Relaxed structures: C2/c SrSiO3(11-1) on Fm-3m K2S(110)

1 cell of SrSiO3(11-1) on 2 of K2S(110), with [1-10] along [001]; the film is strained by +3.7% and −4.8% in the plane and +1.0% along its normal. The learned potential PET-MAD placed the film on the substrate, for up to three pairs of terminations. DFT then relaxed up to 6 Å on each side of the interface, with the rest of the substrate held and the rest of the film rigid, and the same atoms of each slab alone.

The interface (28 K, 72 O, 14 S, 24 Si and 24 Sr atoms), relaxed in r2SCAN+rVV10:
162
Lattice="0 7.3655 0 -10.4163 0 0 0 0 56" pbc="T T F"
K -7.815 1.71 7.44
K -2.607 1.71 7.44
K -7.815 5.657 7.439
K -2.607 5.657 7.439
S -5.212 7.364 7.608
S -0.004 7.364 7.608
S -7.818 3.683 9.955
S -2.61 3.683 9.955
K -5.211 1.86 10.068
K -0.003 1.86 10.068
K -5.211 5.505 10.072
K -0.003 5.505 10.072
S -5.208 0 12.619
S 0 0 12.619
K -7.812 1.841 12.619
K -2.604 1.841 12.619
K -7.812 5.524 12.619
K -2.604 5.524 12.619
K -5.208 1.841 15.224
K 0 1.841 15.224
S -7.812 3.683 15.224
S -2.604 3.683 15.224
K -5.208 5.524 15.224
K 0 5.524 15.224
S -5.208 0 17.828
S 0 0 17.828
K -7.812 1.841 17.828
K -2.604 1.841 17.828
K -7.812 5.524 17.828
K -2.604 5.524 17.828
K -5.272 1.846 20.361
K -10.327 2.008 20.373
S -2.583 3.663 20.421
S -7.77 3.752 20.368
K -0.156 5.646 20.468
K -5.049 5.502 20.58
K -7.957 5.947 22.576
K -2.773 1.625 22.685
S -10.389 0.509 23.075
K -7.516 2.056 23.15
S -5.158 7.228 23.201
K -1.589 5.472 24.033
O -7.543 4.387 24.474
O -10.202 4.098 25.393
Si -8.626 3.896 25.519
Sr -0.466 1.6 25.793
O -8.432 2.242 25.754
Sr -5.886 5.866 25.75
O -1.58 6.715 26.295
O -6.768 0.407 26.729
Si -8.063 1.251 27.024
O -8.141 4.605 26.96
O -4.174 6.731 27.317
Si -2.639 7.112 27.397
O -9.411 0.539 27.502
O -2.54 1.426 27.571
Sr -10.287 5.523 27.867
Sr -5.099 1.735 28.017
O -7.606 2.323 28.23
O -5.865 4.249 28.2
O -0.723 3.2 28.337
Si -7.433 3.988 28.323
Si -2.025 2.439 28.82
O -2.12 6.475 28.853
O -3.323 3.186 29.36
O -8.344 4.433 29.542
Sr -4.318 5.406 29.719
Sr -9.46 1.883 29.92
O -5.196 0.661 30.131
O -1.595 1.391 30.055
O -10.4 6.713 30.311
Si -1.521 7.097 30.285
Si -6.273 0.301 31.239
O -7.809 0.667 31.189
O -2.541 6.713 31.436
O -6.218 6.007 31.463
Sr -8.762 5.538 31.641
Sr -3.518 1.972 31.759
O -9.746 3.068 32.047
O -4.506 4.209 32.162
O -5.739 0.959 32.683
Si -5.787 4.965 32.704
O -1.891 3.072 33.143
Si -0.358 3.453 33.19
O -7.076 4.212 33.245
O -0.249 5.113 33.394
Sr -7.978 1.882 33.654
Sr -2.768 5.564 33.652
O -5.286 6.017 33.912
Si -5.178 0.312 34.116
O -8.873 6.914 34.06
O -3.646 0.695 34.161
O -10.216 2.805 34.623
Si -10.164 6.164 34.603
O -1.026 6.925 35.145
O -6.204 0.692 35.263
Sr -2.021 1.793 35.546
Sr -7.191 5.595 35.664
O -9.735 5.123 35.844
O -2.988 4.409 35.87
O -8.141 3.097 36.109
Si -9.677 3.462 36.065
O -5.579 4.386 36.942
Si -4.043 4.02 36.993
O -3.988 2.36 37.217
O -0.311 3.067 37.19
Sr -6.532 1.892 37.394
Sr -1.287 5.692 37.513
O -7.516 6.787 37.8
O -2.276 0.563 37.915
O -3.509 4.678 38.437
Si -3.557 1.319 38.458
O -10.078 6.791 38.897
Si -8.544 7.172 38.944
O -4.846 0.565 38.999
O -8.435 1.467 39.148
Sr -0.538 1.917 39.405
Sr -5.747 5.601 39.407
O -3.056 2.37 39.666
O -6.643 3.268 39.814
Si -2.948 4.032 39.869
O -1.416 4.414 39.914
Si -7.934 2.518 40.356
O -7.985 6.524 40.376
O -9.213 3.278 40.899
O -3.974 4.412 41.016
Sr -10.207 5.513 41.299
Sr -4.961 1.949 41.418
O -0.758 0.763 41.623
O -7.505 1.477 41.598
Si -7.447 7.182 41.818
O -5.911 6.816 41.862
O -3.319 0.751 42.739
Si -1.785 0.382 42.779
O -8.518 6.827 42.93
O -1.712 6.077 42.992
Sr -4.274 5.61 43.144
Sr -9.419 2.057 43.307
O -5.351 3.129 43.493
O -10.394 4.256 43.618
O -1.186 0.98 44.227
Si -1.241 5.017 44.192
Si -6.26 3.526 44.722
O -7.831 3.219 44.819
O -2.525 4.285 44.777
O -6.126 5.186 44.879
Sr -8.585 5.751 45.035
Sr -3.397 1.928 45.412
O -0.663 6 45.43
O -4.323 6.929 45.597
Si -0.663 0.315 45.676
O -9.557 0.744 45.781
O -5.601 2.9 46.095
Si -5.662 6.23 46.119
O -6.965 7.069 46.415
O -1.745 0.555 46.79
Sr -2.751 5.581 47.009
Sr -7.736 1.794 47.059
O -5.255 5.254 47.377
O -3.592 3.339 47.645
Si -5.167 3.586 47.623
O -6.313 3.038 48.542

The strained slab of C2/c SrSiO3(11-1) alone (72 O, 24 Si and 24 Sr atoms), relaxed in r2SCAN+rVV10:
120
Lattice="0 7.3655 0 -10.4163 0 0 0 0 38.4" pbc="T T F"
O -7.45 4.528 7.175
Si -8.553 3.932 8.119
O -10.132 4.156 8.125
O -8.425 2.264 8.358
Sr -0.524 1.898 8.707
Sr -5.962 5.696 8.672
O -1.531 6.914 8.944
O -6.722 0.432 9.306
Si -8.028 1.271 9.604
O -8.092 4.594 9.648
O -4.143 6.745 9.955
O -9.37 0.566 10.115
Si -2.617 7.168 10.053
O -2.606 1.481 10.301
Sr -10.3 5.562 10.334
Sr -5.099 1.728 10.708
O -7.565 2.301 10.855
O -5.854 4.265 10.903
O -0.743 3.195 10.959
Si -7.427 3.959 11.013
Si -2.034 2.466 11.536
O -2.097 6.505 11.504
O -3.301 3.229 12.107
O -8.326 4.354 12.251
Sr -4.277 5.43 12.425
Sr -9.423 1.88 12.583
O -1.568 1.407 12.738
O -5.17 0.655 12.801
Si -1.492 7.102 12.949
O -10.371 6.734 12.977
Si -6.25 0.304 13.908
O -7.786 0.67 13.857
O -6.196 6.01 14.132
O -2.519 6.716 14.105
Sr -8.739 5.541 14.31
Sr -3.495 1.976 14.428
O -9.724 3.072 14.715
O -4.483 4.212 14.83
O -5.717 0.962 15.352
Si -5.764 4.969 15.373
O -1.869 3.076 15.812
Si -0.336 3.456 15.859
O -7.054 4.215 15.914
O -0.227 5.116 16.063
Sr -7.955 1.886 16.322
Sr -2.746 5.567 16.321
O -5.264 6.02 16.581
O -8.851 6.917 16.729
Si -5.156 0.316 16.785
O -3.624 0.698 16.829
O -10.193 2.809 17.291
Si -10.142 6.167 17.271
O -1.004 6.928 17.814
O -6.181 0.696 17.932
Sr -1.999 1.797 18.215
Sr -7.169 5.598 18.333
O -2.966 4.413 18.538
O -9.712 5.126 18.513
Si -9.655 3.466 18.733
O -8.119 3.101 18.778
O -5.556 4.39 19.611
Si -4.02 4.023 19.662
O -3.966 2.364 19.885
O -0.289 3.07 19.858
Sr -6.509 1.895 20.063
Sr -1.265 5.695 20.182
O -7.494 6.791 20.469
O -2.253 0.566 20.584
Si -3.534 1.323 21.127
O -3.487 4.682 21.105
O -10.055 6.795 21.566
Si -8.522 7.175 21.612
O -4.824 0.569 21.667
O -8.413 1.47 21.817
Sr -0.516 1.921 22.074
Sr -5.725 5.605 22.076
O -3.034 2.374 22.335
O -6.62 3.271 22.483
Si -2.926 4.035 22.538
O -1.393 4.417 22.583
Si -7.911 2.521 23.025
O -7.963 6.528 23.045
O -9.19 3.282 23.567
O -3.951 4.415 23.685
Sr -10.185 5.516 23.968
Sr -4.939 1.952 24.087
O -0.735 0.767 24.292
O -7.482 1.48 24.267
O -5.889 6.82 24.531
Si -7.425 7.185 24.487
Si -1.763 0.386 25.448
O -3.297 0.755 25.408
O -8.496 6.831 25.598
O -1.69 6.081 25.661
Sr -4.251 5.614 25.813
Sr -9.396 2.061 25.976
O -5.329 3.132 26.162
O -10.371 4.26 26.287
O -1.164 0.984 26.896
Si -1.218 5.021 26.861
Si -6.237 3.53 27.39
O -2.502 4.288 27.445
O -7.809 3.223 27.488
O -6.104 5.19 27.548
Sr -8.563 5.755 27.703
Sr -3.374 1.932 28.08
O -0.641 6.003 28.099
Si -0.64 0.319 28.345
O -4.3 6.933 28.266
O -9.535 0.748 28.45
O -5.578 2.904 28.763
Si -5.639 6.234 28.788
O -6.942 7.072 29.084
O -1.723 0.559 29.459
Sr -7.714 1.798 29.727
Sr -2.729 5.584 29.678
O -5.232 5.258 30.046
O -3.57 3.342 30.314
Si -5.145 3.589 30.291
O -6.29 3.041 31.21
